Relaxed structures from a DFT study of the aqueous equilibrium C6H8O7 ⇌ C6H7O7⁻ + H⁺; ligand, in any protonation state: citrate

They can include metastable forms and fragments. Learned potentials proposed many of the starting structures.

A dissolved species (6 C, 8 H and 7 O atoms, singlet), relaxed in B3LYP-D4 in a continuum of water:
21
pbc="F F F"
O -0.528 1.444 -0.481
C -0.078 0.127 -0.193
C -0.092 -0.649 -1.529
C -1.407 -0.676 -2.29
O -2.159 0.42 -2.255
O -1.755 -1.636 -2.954
C 1.356 0.142 0.353
C 1.481 0.833 1.686
O 0.551 1.353 2.278
O 2.726 0.822 2.155
C -1.06 -0.543 0.794
O -2.154 -0.094 1.062
O -0.584 -1.685 1.277
H 0.641 -0.164 -2.196
H 0.238 -1.682 -1.37
H 2.002 0.665 -0.369
H 1.753 -0.88 0.446
H -0.701 1.927 0.346
H -1.243 -2.101 1.867
H -1.751 1.088 -1.642
H 2.762 1.287 3.014

A dissolved species (6 C, 8 H and 7 O atoms, singlet), relaxed in B3LYP-D4 in a continuum of water:
21
pbc="F F F"
O -0.65 1.222 -0.346
C -0.03 -0.039 -0.12
C 0.06 -0.764 -1.48
C -1.225 -0.904 -2.278
O -2.05 0.142 -2.313
O -1.49 -1.904 -2.919
C 1.384 0.12 0.458
C 1.415 0.903 1.746
O 0.549 1.7 2.076
O 2.497 0.668 2.476
C -0.899 -0.892 0.843
O -0.49 -1.911 1.359
O -2.138 -0.466 1.048
H 0.755 -0.187 -2.112
H 0.487 -1.764 -1.34
H 1.998 0.677 -0.27
H 1.857 -0.86 0.6
H -0.508 1.789 0.44
H -2.288 0.376 0.573
H -1.733 0.857 -1.711
H 2.496 1.238 3.27

A dissolved species (6 C, 8 H and 7 O atoms, singlet), relaxed in B3LYP-D4 in a continuum of water:
21
pbc="F F F"
O 0.323 0.474 1.409
C -0.086 -0.273 0.273
C -1.537 0.065 -0.139
C -1.769 1.539 -0.363
O -1.203 2.42 0.266
O -2.688 1.79 -1.287
C 0.877 -0.044 -0.911
C 2.334 -0.151 -0.533
O 2.627 -1.285 0.107
O 3.171 0.693 -0.791
C -0.093 -1.757 0.7
O -0.283 -2.666 -0.081
O 0.072 -1.972 1.996
H -1.82 -0.505 -1.033
H -2.224 -0.228 0.674
H 0.667 -0.783 -1.699
H 0.715 0.957 -1.329
H -0.021 1.386 1.312
H -2.844 2.753 -1.35
H 3.575 -1.306 0.338
H 0.208 -1.105 2.438

A dissolved species (6 C, 8 H and 7 O atoms, singlet), relaxed in B3LYP-D4 in a continuum of water:
21
pbc="F F F"
O -1.549 -0.407 0.232
C -0.178 -0.449 -0.129
C 0.656 0.586 0.641
C 0.595 0.408 2.135
O -0.306 -0.181 2.714
O 1.605 0.987 2.772
C -0.092 -0.245 -1.662
C -0.736 1.042 -2.126
O 0.09 2.09 -2.071
O -1.886 1.13 -2.514
C 0.379 -1.875 0.132
O 1.565 -2.128 0.176
O -0.539 -2.821 0.265
H 1.7 0.571 0.304
H 0.266 1.596 0.431
H -0.622 -1.072 -2.152
H 0.963 -0.261 -1.962
H -1.597 -0.35 1.207
H -0.378 2.897 -2.362
H -1.429 -2.409 0.231
H 1.492 0.891 3.738

A dissolved species (6 C, 8 H and 7 O atoms, singlet), relaxed in B3LYP-D4 in a continuum of water:
21
pbc="F F F"
O -1.646 0.029 0.097
C -0.233 -0.02 0.028
C 0.346 -0.104 1.454
C 0.028 1.086 2.323
O -0.015 2.237 1.931
O -0.167 0.751 3.6
C 0.196 -1.302 -0.713
C -0.274 -1.382 -2.143
O -0.527 -2.634 -2.529
O -0.382 -0.428 -2.89
C 0.256 1.245 -0.705
O -0.509 2.094 -1.116
O 1.573 1.297 -0.829
H 1.445 -0.184 1.412
H -0.027 -1.021 1.928
H -0.175 -2.17 -0.152
H 1.296 -1.378 -0.733
H -1.937 0.857 -0.328
H 1.836 2.114 -1.296
H -0.771 -2.644 -3.475
H -0.312 1.557 4.134

A dissolved species (6 C, 8 H and 7 O atoms, singlet), relaxed in B3LYP-D4 in a continuum of water:
21
pbc="F F F"
O -1.041 1.138 0.392
C -0.175 0.09 0.009
C -0.002 -0.946 1.144
C 0.492 -0.367 2.446
O 1.053 -1.277 3.236
O 0.37 0.804 2.77
C -0.814 -0.621 -1.189
C -0.983 0.26 -2.401
O -1.956 -0.169 -3.208
O -0.298 1.233 -2.653
C 1.231 0.607 -0.384
O 2.079 -0.119 -0.866
O 1.436 1.885 -0.094
H 0.658 -1.764 0.827
H -0.99 -1.391 1.355
H -0.189 -1.474 -1.497
H -1.788 -1.028 -0.886
H -0.738 1.476 1.255
H 1.306 -0.867 4.087
H 2.348 2.134 -0.339
H -1.997 0.396 -4.004

A dissolved species (6 C, 8 H and 7 O atoms, singlet), relaxed in B3LYP-D4 in a continuum of water:
21
pbc="F F F"
O -0.651 -1.851 0.197
C -0.362 -0.48 -0.032
C 1.118 -0.158 0.218
C 1.58 -0.5 1.611
O 2.697 0.128 1.958
O 1.01 -1.294 2.345
C -0.763 -0.231 -1.509
C -0.753 1.214 -1.954
O 0.45 1.637 -2.344
O -1.739 1.926 -1.969
C -1.261 0.39 0.883
O -1.019 1.552 1.136
O -2.345 -0.21 1.351
H 1.729 -0.754 -0.481
H 1.335 0.897 0.012
H -1.782 -0.614 -1.646
H -0.07 -0.813 -2.133
H -0.226 -2.102 1.042
H 2.985 -0.165 2.845
H 0.403 2.578 -2.602
H -2.336 -1.151 1.072

A dissolved species (6 C, 8 H and 7 O atoms, singlet), relaxed in B3LYP-D4 in a continuum of water:
21
pbc="F F F"
O 0.594 -1.14 1.579
C 0.388 -0.066 0.675
C 0.831 -0.456 -0.752
C 0.111 -1.671 -1.282
O -0.235 -2.612 -0.582
O -0.076 -1.642 -2.595
C -1.093 0.385 0.791
C -1.512 1.617 0.025
O -1.87 2.656 0.548
O -1.506 1.445 -1.299
C 1.31 1.079 1.135
O 2.144 0.783 2.119
O 1.285 2.179 0.622
H 1.901 -0.725 -0.724
H 0.72 0.385 -1.443
H -1.302 0.565 1.853
H -1.722 -0.453 0.453
H 2.001 -0.155 2.377
H 0.309 -1.965 1.136
H -1.787 2.268 -1.742
H -0.49 -2.477 -2.892

A dissolved species with 12 outer waters (6 C, 32 H and 19 O atoms, singlet), relaxed in B3LYP-D4 in a continuum of water:
57
pbc="F F F"
O -0.809 -0.724 1.516
C 0.61 -0.662 1.499
C 1.171 -0.904 2.926
C 0.672 0.108 3.932
O 1.074 1.269 3.933
O -0.219 -0.363 4.773
C 1.137 -1.777 0.589
C 0.754 -1.605 -0.859
O 0.686 -2.72 -1.54
O 0.554 -0.497 -1.355
C 1.017 0.743 1.004
O 0.179 1.634 0.929
O 2.286 0.877 0.741
H 2.268 -0.842 2.895
H 0.879 -1.916 3.232
H 0.767 -2.744 0.956
H 2.236 -1.815 0.634
H -1.137 0.195 1.516
H 2.516 1.809 0.365
H 0.268 -2.592 -2.492
H -0.567 0.331 5.437
O -0.563 -2.645 -3.73
H -0.717 -1.764 -4.149
H -1.422 -2.912 -3.312
O 2.974 3.112 -0.301
H 2.732 3.883 0.236
H 2.476 3.217 -1.154
O -1.81 0.613 -2.278
H -1.776 0.46 -3.245
H -0.966 0.221 -1.97
O -0.882 -0.116 -4.816
H 0.003 0.271 -4.584
H -1.004 0.024 -5.767
O 0.228 3.384 5.496
H 0.551 2.691 4.874
H -0.263 4.012 4.946
O -2.68 -3.502 -2.21
H -2.13 -4.143 -1.709
H -2.773 -2.742 -1.586
O -1.175 1.302 6.533
H -2.136 1.39 6.434
H -0.798 2.178 6.261
O 1.493 0.679 -3.758
H 1.525 1.611 -3.44
H 1.27 0.17 -2.953
O 1.51 3.218 -2.594
H 0.597 3.229 -2.191
H 1.569 4.013 -3.145
O -2.845 -1.313 -0.514
H -2.636 -0.605 -1.163
H -2.108 -1.268 0.127
O -0.849 3.039 -1.316
H -1.294 2.265 -1.734
H -0.485 2.669 -0.487
O -0.793 -5.047 -0.763
H -0.167 -4.302 -0.848
H -0.996 -5.096 0.184

A dissolved species with 12 outer waters (6 C, 32 H and 19 O atoms, singlet), relaxed in B3LYP-D4 in a continuum of water:
57
pbc="F F F"
O -0.922 -1.254 1.229
C 0.453 -1.464 0.947
C 1.171 -1.68 2.294
C 1.005 -0.489 3.214
O 1.564 0.584 2.999
O 0.211 -0.701 4.237
C 0.651 -2.704 0.056
C 0.092 -2.518 -1.335
O 0.516 -3.396 -2.213
O -0.701 -1.618 -1.612
C 1.012 -0.214 0.233
O 0.352 0.806 0.128
O 2.217 -0.372 -0.26
H 2.244 -1.823 2.105
H 0.765 -2.586 2.759
H 0.13 -3.558 0.519
H 1.712 -2.975 -0.014
H -1.387 -1.175 0.376
H 2.455 0.411 -0.879
H 0.111 -3.248 -3.154
H 0.064 0.145 4.795
O 2.61 1.48 -2.023
H 1.781 1.243 -2.513
H 2.396 2.334 -1.603
O -0.302 -0.553 -5.46
H -0.174 0.009 -4.656
H -1.144 -0.263 -5.843
O 1.008 3.405 -0.277
H 0.912 2.435 -0.138
H 0.289 3.575 -0.919
O -2.904 1.387 4.681
H -2.657 1.336 3.723
H -3.432 2.196 4.765
O -1.989 1.293 2.105
H -1.551 0.442 1.894
H -1.245 1.936 2.219
O 0.172 0.745 -3.102
H -0.356 1.527 -2.801
H -0.117 0.007 -2.531
O -0.387 1.365 5.671
H -1.33 1.48 5.374
H 0.071 2.171 5.386
O -2.979 1.914 -0.392
H -3.77 2.459 -0.265
H -2.649 1.721 0.521
O 0.132 3.011 2.51
H 0.417 3.311 1.623
H 0.735 2.272 2.728
O -1.139 2.958 -2.11
H -1.611 3.519 -2.744
H -1.834 2.623 -1.485
O -0.459 -3.101 -4.558
H 0.018 -3.653 -5.197
H -0.399 -2.17 -4.91
O 2.714 -5.219 -1.861
H 1.983 -4.58 -1.971
H 3.478 -4.783 -2.268

A dissolved species with 12 outer waters (6 C, 32 H and 19 O atoms, singlet), relaxed in B3LYP-D4 in a continuum of water:
57
pbc="F F F"
O -0.845 -1.513 0.079
C 0.467 -1.115 -0.287
C 1.289 -0.901 0.988
C 0.89 0.313 1.79
O 0.067 1.132 1.392
O 1.535 0.423 2.93
C 1.156 -2.225 -1.13
C 0.485 -2.465 -2.464
O -0.268 -3.541 -2.52
O 0.642 -1.7 -3.412
C 0.353 0.177 -1.121
O -0.744 0.523 -1.556
O 1.48 0.789 -1.326
H 2.358 -0.794 0.748
H 1.203 -1.796 1.624
H 1.161 -3.143 -0.529
H 2.193 -1.922 -1.33
H -1.469 -1.022 -0.489
H 1.378 1.704 -1.826
H -0.732 -3.657 -3.429
H 1.312 1.301 3.45
O 0.012 3.803 1.944
H -0.054 2.84 1.738
H -0.903 4.098 2.075
O -0.84 -0.165 -5.26
H -0.938 0.698 -4.8
H -0.313 -0.715 -4.645
O -1.475 -4.251 0.094
H -1.14 -4.404 -0.806
H -1.292 -3.295 0.213
O 0.217 -0.552 6.957
H 0.88 -0.438 7.655
H 0.701 -0.982 6.209
O 1.099 2.555 4.238
H 0.396 2.364 4.915
H 0.699 3.177 3.594
O -1.019 2.178 -3.715
H -1.858 2.665 -3.721
H -1.031 1.634 -2.892
O 1.313 3.035 -2.471
H 1.138 3.702 -1.757
H 0.489 2.979 -3.004
O -3.026 -1.764 -5.317
H -3.606 -1.538 -4.574
H -2.294 -1.092 -5.289
O -1.484 -3.92 -4.761
H -2.111 -3.173 -4.961
H -2.033 -4.718 -4.714
O 1.441 -1.726 4.793
H 1.559 -1.033 4.113
H 2.333 -2.064 4.964
O 0.964 4.841 -0.459
H 0.603 4.494 0.392
H 0.383 5.579 -0.697
O -0.712 1.886 6.14
H -1.602 1.74 5.785
H -0.406 0.993 6.444

A dissolved species with 12 outer waters (6 C, 32 H and 19 O atoms, singlet), relaxed in B3LYP-D4 in a continuum of water:
57
pbc="F F F"
O 0.758 1.258 -0.764
C 0.984 -0.132 -0.913
C 1.187 -0.379 -2.428
C 0.064 0.129 -3.308
O -0.454 1.305 -3.016
O -0.344 -0.495 -4.285
C 2.248 -0.558 -0.157
C 2.112 -0.412 1.34
O 1.022 -0.476 1.901
O 3.252 -0.228 1.964
C -0.26 -0.943 -0.482
O -1.364 -0.426 -0.339
O -0.03 -2.223 -0.39
H 2.096 0.166 -2.735
H 1.344 -1.444 -2.63
H 3.098 0.038 -0.515
H 2.481 -1.615 -0.363
H 0.422 1.525 0.13
H -0.884 -2.778 -0.206
H -0.083 1.606 -2.134
H 3.145 -0.083 2.968
O -2.458 2.152 -0.164
H -2.411 2.63 -1.006
H -2.055 1.276 -0.349
O -0.211 2.548 1.391
H -0.375 2.292 2.328
H -1.088 2.586 0.945
O -0.422 2.008 4.1
H -0.244 1.069 4.367
H -1.181 2.302 4.625
O -2.052 -3.735 -0.063
H -2.729 -3.378 0.534
H -2.459 -3.706 -0.978
O 2.24 2.856 4.26
H 1.274 2.676 4.297
H 2.404 3.045 3.306
O -2.974 -3.492 -2.559
H -3.262 -2.549 -2.484
H -2.145 -3.451 -3.091
O -0.575 -3.288 -3.967
H -0.591 -3.707 -4.84
H -0.428 -2.335 -4.145
O 2.478 3.27 1.51
H 1.527 3.09 1.339
H 2.94 2.503 1.138
O 3.096 0.327 4.509
H 3.95 0.271 4.964
H 2.854 1.297 4.483
O 0.399 -0.553 4.584
H 1.29 -0.366 4.937
H 0.584 -0.641 3.621
O -3.605 -0.839 -2.188
H -2.847 -0.617 -1.618
H -3.41 -0.43 -3.064
O -3.051 0.073 -4.751
H -2.077 -0.045 -4.727
H -3.182 1.025 -4.882

A dissolved species with 12 outer waters (6 C, 32 H and 19 O atoms, singlet), relaxed in B3LYP-D4 in a continuum of water:
57
pbc="F F F"
O 1.086 -0.054 -1.2
C 1.389 -1.317 -0.626
C 1.006 -2.396 -1.671
C -0.418 -2.305 -2.187
O -0.868 -1.098 -2.485
O -1.127 -3.287 -2.368
C 2.896 -1.403 -0.339
C 3.341 -0.369 0.669
O 2.635 -0.046 1.62
O 4.535 0.126 0.437
C 0.555 -1.555 0.65
O -0.348 -0.796 0.98
O 0.872 -2.65 1.282
H 1.664 -2.257 -2.545
H 1.18 -3.401 -1.272
H 3.445 -1.274 -1.28
H 3.153 -2.395 0.064
H 0.762 0.632 -0.559
H 0.27 -2.836 2.097
H -0.202 -0.424 -2.157
H 4.82 0.828 1.124
O -0.637 -3.196 3.297
H -0.119 -3.461 4.073
H -1.064 -2.333 3.54
O -0.103 2.946 -2.774
H 0.677 2.576 -3.213
H -0.872 2.46 -3.168
O -2.283 1.684 -3.855
H -2.033 1.081 -4.572
H -2.821 1.133 -3.236
O 1.086 3.976 1.614
H 0.674 3.362 0.955
H 1.526 4.656 1.083
O -3.794 0.216 -2.076
H -4.721 0.498 -2.057
H -3.818 -0.759 -2.264
O -3.823 -2.476 -2.551
H -4.179 -2.692 -3.426
H -2.896 -2.804 -2.565
O 5.301 2.022 2.042
H 4.451 2.285 2.485
H 5.885 1.724 2.757
O -1.506 -0.647 3.537
H -2.423 -0.361 3.319
H -1.042 -0.584 2.676
O -2.466 0.844 0.259
H -1.794 0.143 0.376
H -2.941 0.616 -0.576
O 0.001 2.194 -0.153
H -0.919 1.901 0.027
H -0.026 2.523 -1.089
O 2.813 2.351 3.036
H 2.664 1.483 2.603
H 2.231 2.976 2.539
O -3.939 0.281 2.524
H -4.249 1.11 2.918
H -3.488 0.549 1.684

A dissolved species with 12 outer waters (6 C, 32 H and 19 O atoms, singlet), relaxed in B3LYP-D4 in a continuum of water:
57
pbc="F F F"
O 1.568 0.981 -1.679
C 1.903 -0.302 -1.188
C 2.398 -1.115 -2.412
C 1.395 -1.215 -3.547
O 0.71 -0.122 -3.843
O 1.226 -2.242 -4.19
C 3.024 -0.233 -0.143
C 2.584 0.384 1.162
O 1.419 0.385 1.536
O 3.563 0.904 1.875
C 0.649 -1.024 -0.648
O -0.484 -0.617 -0.889
O 0.909 -2.145 -0.033
H 3.288 -0.6 -2.811
H 2.693 -2.127 -2.114
H 3.872 0.329 -0.558
H 3.391 -1.246 0.089
H 1.124 1.592 -1.017
H 0.044 -2.656 0.235
H 0.905 0.576 -3.15
H 3.188 1.334 2.71
O -2.251 -2.583 -1.905
H -2.045 -2.761 -2.854
H -1.629 -1.874 -1.641
O -4.188 -1.184 -0.589
H -5.122 -1.369 -0.765
H -3.67 -1.792 -1.171
O 2.501 2.225 3.879
H 3.029 2.47 4.654
H 1.612 1.93 4.221
O -1.219 0.503 2.455
H -1.588 1.258 1.935
H -0.35 0.338 2.042
O 0.497 2.89 -0.217
H -0.401 2.796 0.172
H 1.057 3.254 0.509
O -1.198 -3.454 0.562
H -1.629 -3.467 -0.319
H -1.778 -2.841 1.094
O 0.053 1.452 4.724
H -0.444 2.195 5.098
H -0.48 1.148 3.948
O -2.823 -1.689 1.834
H -3.369 -1.443 1.056
H -2.278 -0.894 2.041
O -2.728 1.062 -1.365
H -1.867 0.601 -1.37
H -3.363 0.354 -1.111
O -2.075 2.505 0.801
H -2.448 2.035 0.007
H -2.68 3.234 1.003
O 2.011 4.035 1.805
H 2.212 3.445 2.567
H 2.877 4.311 1.47
O -1.506 -2.948 -4.55
H -1.536 -3.868 -4.856
H -0.554 -2.715 -4.546

A dissolved species (6 C, 7 H and 7 O atoms, charge -1, singlet), relaxed in B3LYP-D4 in a continuum of water:
20
pbc="F F F"
O 1.745 -0.649 0.382
C 0.605 0.014 -0.174
C -0.301 -1.099 -0.743
C -1.733 -0.748 -1.121
O -2.668 -1.477 -0.812
O -1.937 0.341 -1.83
C -0.085 0.849 0.933
C -0.45 0.079 2.188
O 0.45 -0.792 2.637
O -1.487 0.26 2.803
C 1.127 0.999 -1.261
O 0.28 1.483 -2.069
O 2.346 1.259 -1.234
H -0.355 -1.906 -0.001
H 0.178 -1.516 -1.645
H -0.988 1.343 0.555
H 0.615 1.64 1.253
H 2.512 -0.087 0.138
H 1.195 -0.858 1.979
H -1.049 0.864 -1.977

A dissolved species (6 C, 7 H and 7 O atoms, charge -1, singlet), relaxed in B3LYP-D4 in a continuum of water:
20
pbc="F F F"
O 1.349 0.906 0.917
C 0.252 0.15 0.394
C 0.531 -1.339 0.71
C -0.302 -2.416 0.028
O -1.601 -2.235 -0.081
O 0.216 -3.453 -0.37
C 0.179 0.372 -1.134
C 0.145 1.813 -1.604
O 0.986 2.654 -1.007
O -0.565 2.201 -2.515
C -1.04 0.649 1.112
O -0.909 1.597 1.91
O -2.121 0.044 0.842
H 0.421 -1.495 1.797
H 1.58 -1.537 0.456
H -0.69 -0.142 -1.559
H 1.084 -0.075 -1.58
H 0.96 1.428 1.654
H -1.889 -1.304 0.273
H 1.415 2.182 -0.243

A dissolved species (6 C, 7 H and 7 O atoms, charge -1, singlet), relaxed in B3LYP-D4 in a continuum of water:
20
pbc="F F F"
O 2.009 0.119 0.12
C 0.591 0.084 0.202
C 0.034 -0.366 -1.15
C 0.469 -1.744 -1.575
O 0.82 -2.64 -0.829
O 0.396 -1.907 -2.901
C 0.117 1.528 0.541
C -1.368 1.696 0.741
O -1.704 1.916 2.016
O -2.197 1.669 -0.154
C 0.177 -0.859 1.375
O -1.039 -1.142 1.484
O 1.111 -1.214 2.142
H -1.067 -0.379 -1.129
H 0.322 0.355 -1.928
H 0.413 2.18 -0.294
H 0.647 1.85 1.447
H 2.304 -0.334 0.938
H 0.637 -2.825 -3.132
H -2.673 2.014 2.086

A dissolved species (6 C, 7 H and 7 O atoms, charge -1, singlet), relaxed in B3LYP-D4 in a continuum of water:
20
pbc="F F F"
O -1.558 0.304 -1.256
C -0.49 0.331 -0.317
C 0.208 -1.031 -0.339
C 0.767 -1.411 -1.686
O 0.791 -2.736 -1.872
O 1.189 -0.631 -2.52
C -1.12 0.619 1.078
C -0.167 0.857 2.222
O 0.442 -0.253 2.653
O 0.019 1.942 2.744
C 0.468 1.508 -0.679
O 0.033 2.318 -1.54
O 1.555 1.578 -0.058
H -0.49 -1.812 -0.004
H 1.055 -1.04 0.363
H -1.741 1.518 0.98
H -1.767 -0.233 1.334
H -1.451 1.139 -1.759
H 1.209 -2.938 -2.731
H 1.048 -0.03 3.385

A dissolved species (6 C, 7 H and 7 O atoms, charge -1, singlet), relaxed in B3LYP-D4 in a continuum of water:
20
pbc="F F F"
O -0.026 0.838 1.774
C -0.352 0.135 0.585
C -0.218 1.137 -0.59
C -0.565 0.6 -1.956
O 0.077 -0.242 -2.56
O -1.647 1.182 -2.485
C 0.564 -1.108 0.471
C 2.023 -0.755 0.601
O 2.538 -1.078 1.792
O 2.689 -0.223 -0.27
C -1.832 -0.353 0.684
O -2.445 -0.013 1.73
O -2.281 -1.024 -0.273
H 0.826 1.482 -0.634
H -0.857 2 -0.364
H 0.417 -1.587 -0.504
H 0.288 -1.816 1.264
H -0.863 0.835 2.286
H -1.816 0.811 -3.373
H 3.48 -0.818 1.823

A dissolved species (6 C, 7 H and 7 O atoms, charge -1, singlet), relaxed in B3LYP-D4 in a continuum of water:
20
pbc="F F F"
O 0.004 0.729 1.912
C -0.346 0.083 0.698
C -0.186 1.126 -0.439
C -0.556 0.652 -1.823
O 0.055 -0.188 -2.46
O -1.619 1.29 -2.325
C 0.522 -1.19 0.536
C 1.992 -0.933 0.747
O 2.599 -0.392 -0.315
O 2.593 -1.182 1.778
C -1.843 -0.355 0.781
O -2.315 -0.979 -0.197
O -2.445 -0.027 1.838
H 0.867 1.443 -0.476
H -0.799 1.997 -0.176
H 0.369 -1.618 -0.462
H 0.207 -1.919 1.293
H -0.834 0.738 2.423
H -1.803 0.957 -3.224
H 3.539 -0.23 -0.108

A dissolved species with 12 outer waters (6 C, 31 H and 19 O atoms, charge -1, singlet), relaxed in B3LYP-D4 in a continuum of water:
56
pbc="F F F"
O 1.346 -0.254 0.608
C 0.537 0.299 -0.417
C -0.448 -0.827 -0.805
C -1.642 -0.533 -1.691
O -2.726 -1.08 -1.49
O -1.483 0.273 -2.714
C -0.146 1.598 0.097
C -1.07 1.35 1.27
O -0.58 1.45 2.486
O -2.251 1.057 1.101
C 1.461 0.728 -1.59
O 0.922 0.962 -2.708
O 2.681 0.841 -1.328
H -0.837 -1.266 0.121
H 0.126 -1.62 -1.314
H -0.745 2.038 -0.709
H 0.644 2.306 0.378
H 2.27 -0.015 0.41
H 0.436 1.65 2.563
H -0.502 0.614 -2.778
O 4.674 1.612 -3.064
H 3.969 1.306 -2.443
H 5.216 0.827 -3.231
O -3.431 1.347 -4.527
H -3.221 1.049 -5.425
H -2.705 0.999 -3.972
O 0.79 -2.185 2.483
H 0.924 -1.542 1.751
H 0.276 -2.93 2.082
O 1.875 1.871 2.943
H 2.443 2.101 2.167
H 2.198 0.996 3.271
O -3.076 -2.824 0.715
H -2.949 -2.247 -0.069
H -3.195 -2.19 1.465
O 3.403 2.602 0.773
H 3.21 2 0.023
H 4.357 2.519 0.922
O 2.482 1.924 -4.84
H 3.357 1.873 -4.401
H 1.879 1.596 -4.138
O -0.769 -4.129 1.35
H -0.389 -4.472 0.528
H -1.603 -3.663 1.075
O 2.678 -0.608 3.886
H 2.584 -0.655 4.849
H 2.06 -1.284 3.539
O -0.944 -0.89 4.184
H -0.328 -1.405 3.607
H -0.853 0.017 3.838
O -3.331 -0.966 2.738
H -3.083 -0.181 2.204
H -2.551 -1.072 3.333
O -5.034 -0.449 -3.009
H -4.643 0.193 -3.637
H -4.262 -0.711 -2.464

A dissolved species with 12 outer waters (6 C, 31 H and 19 O atoms, charge -1, singlet), relaxed in B3LYP-D4 in a continuum of water:
56
pbc="F F F"
O 1.923 -2.105 1.169
C 0.818 -1.401 0.591
C -0.396 -2.35 0.703
C -1.763 -1.726 0.485
O -2.645 -1.77 1.341
O -1.991 -1.142 -0.669
C 0.609 -0.071 1.357
C 0.463 -0.216 2.855
O 1.235 -1.096 3.463
O -0.306 0.48 3.513
C 1.202 -1.053 -0.875
O 0.269 -0.904 -1.716
O 2.423 -0.917 -1.105
H -0.393 -2.788 1.708
H -0.275 -3.168 -0.025
H -0.252 0.485 0.97
H 1.5 0.56 1.203
H 2.721 -1.8 0.691
H 1.747 -1.609 2.776
H -1.108 -1.072 -1.206
O -0.316 -1.631 -6.247
H 0.073 -1.052 -5.547
H -0.679 -1.016 -6.901
O 3.395 2.658 -3.19
H 3.3 2.5 -2.22
H 2.468 2.778 -3.49
O -2.211 1.801 -0.277
H -2.406 1.666 0.678
H -2.247 0.896 -0.631
O -2.808 0.999 2.357
H -2.989 0.092 2.048
H -1.907 0.929 2.741
O 2.864 1.965 -0.543
H 1.909 2.214 -0.609
H 2.867 0.998 -0.67
O -1.681 -0.691 5.616
H -1.049 -0.231 5.021
H -1.218 -0.803 6.46
O 0.295 2.817 -0.998
H -0.561 2.427 -0.707
H 0.294 2.765 -1.979
O 0.628 2.621 -3.766
H 0.107 3.108 -4.422
H 0.586 1.666 -4.032
O 3.453 -0.125 -3.609
H 3.535 0.852 -3.514
H 3.133 -0.425 -2.729
O 0.77 -0.056 -4.264
H 0.522 -0.39 -3.367
H 1.756 -0.107 -4.237
O -4.01 0.773 4.947
H -3.265 0.265 5.331
H -3.714 0.928 4.026
O -2.26 -2.895 3.924
H -2.057 -2.154 4.533
H -2.352 -2.482 3.041

A dissolved species with 12 outer waters (6 C, 31 H and 19 O atoms, charge -1, singlet), relaxed in B3LYP-D4 in a continuum of water:
56
pbc="F F F"
O 2.206 -1.237 1.272
C 0.909 -1.147 0.676
C 0.106 -2.341 1.234
C -1.404 -2.329 1.07
O -2.144 -2.598 2.014
O -1.905 -2.064 -0.114
C 0.283 0.225 1.028
C 0.232 0.537 2.506
O 1.294 0.212 3.227
O -0.718 1.106 3.029
C 1.085 -1.191 -0.865
O 0.072 -1.47 -1.566
O 2.223 -0.91 -1.301
H 0.31 -2.415 2.309
H 0.477 -3.267 0.764
H -0.726 0.323 0.612
H 0.904 1.014 0.572
H 2.842 -0.934 0.593
H 1.934 -0.301 2.657
H -1.156 -1.831 -0.781
O 0.314 2.948 -1.352
H 1.237 2.607 -1.246
H 0.368 3.894 -1.148
O -4.868 -2.319 1.734
H -5.279 -2.97 2.322
H -3.896 -2.477 1.812
O -0.637 -0.318 -4.004
H -0.354 -0.69 -3.14
H -0.303 0.614 -4.009
O 1.041 -1.736 -5.591
H 0.371 -1.202 -5.086
H 1.089 -1.32 -6.466
O 0.323 2.265 -4.057
H 0.236 2.578 -3.126
H 1.292 2.146 -4.173
O 3.071 1.762 -4.097
H 3.154 0.769 -4.127
H 3.768 2.113 -4.672
O 3.116 -0.922 -3.928
H 2.729 -0.989 -3.025
H 2.416 -1.254 -4.538
O -3.055 1.711 1.479
H -3.787 1.191 1.882
H -2.264 1.488 2.007
O 2.85 1.879 -1.314
H 3.034 1.951 -2.278
H 2.694 0.923 -1.184
O -5.204 0.277 2.547
H -5.177 0.283 3.516
H -5.108 -0.675 2.295
O 1.074 -0.123 6.185
H 0.336 0.526 6.182
H 1.313 -0.171 5.244
O -1.028 1.69 5.745
H -0.91 1.552 4.778
H -0.782 2.615 5.897

A dissolved species with 12 outer waters (6 C, 31 H and 19 O atoms, charge -1, singlet), relaxed in B3LYP-D4 in a continuum of water:
56
pbc="F F F"
O 3.747 0.854 0
C 2.362 1.031 -0.247
C 2.032 0.446 -1.619
C 2.074 -1.056 -1.739
O 2.421 -1.832 -0.858
O 1.67 -1.47 -2.93
C 2.063 2.566 -0.239
C 0.591 2.906 -0.225
O 0.149 3.3 0.949
O -0.13 2.811 -1.218
C 1.534 0.381 0.894
O 0.32 0.15 0.658
O 2.13 0.185 1.985
H 1.033 0.77 -1.943
H 2.737 0.861 -2.358
H 2.519 3.001 -1.14
H 2.544 2.992 0.651
H 3.836 0.709 0.96
H 1.568 -2.484 -2.963
H -0.877 3.362 0.985
O -2.39 3.227 1.315
H -2.356 2.293 1.639
H -2.953 3.211 0.503
O -1.941 0.636 2.075
H -1.053 0.472 1.673
H -1.865 0.331 3.012
O -3.863 3.158 -1.03
H -4.778 2.861 -0.913
H -3.393 2.393 -1.438
O -1.176 -0.928 -3.474
H -1.526 -0.178 -2.936
H -0.207 -0.879 -3.382
O -1.535 -0.311 4.619
H -0.623 -0.655 4.434
H -1.411 0.397 5.27
O -0.188 -2.582 0.498
H 0.72 -2.826 0.255
H -0.127 -1.605 0.595
O 1.092 -4.003 -2.969
H 0.985 -4.359 -3.865
H 0.166 -3.854 -2.629
O -1.315 -3.262 -1.957
H -1.364 -2.422 -2.473
H -0.994 -2.988 -1.066
O -2.248 1.053 -1.861
H -1.479 1.549 -1.515
H -2.538 0.443 -1.136
O 0.889 -1.302 3.898
H 1.552 -1.398 4.597
H 1.321 -0.739 3.204
O -3.19 -0.665 0.054
H -4.153 -0.575 0.106
H -2.844 -0.252 0.885
O 3.74 -2.184 1.644
H 3.329 -1.388 2.031
H 3.392 -2.154 0.733
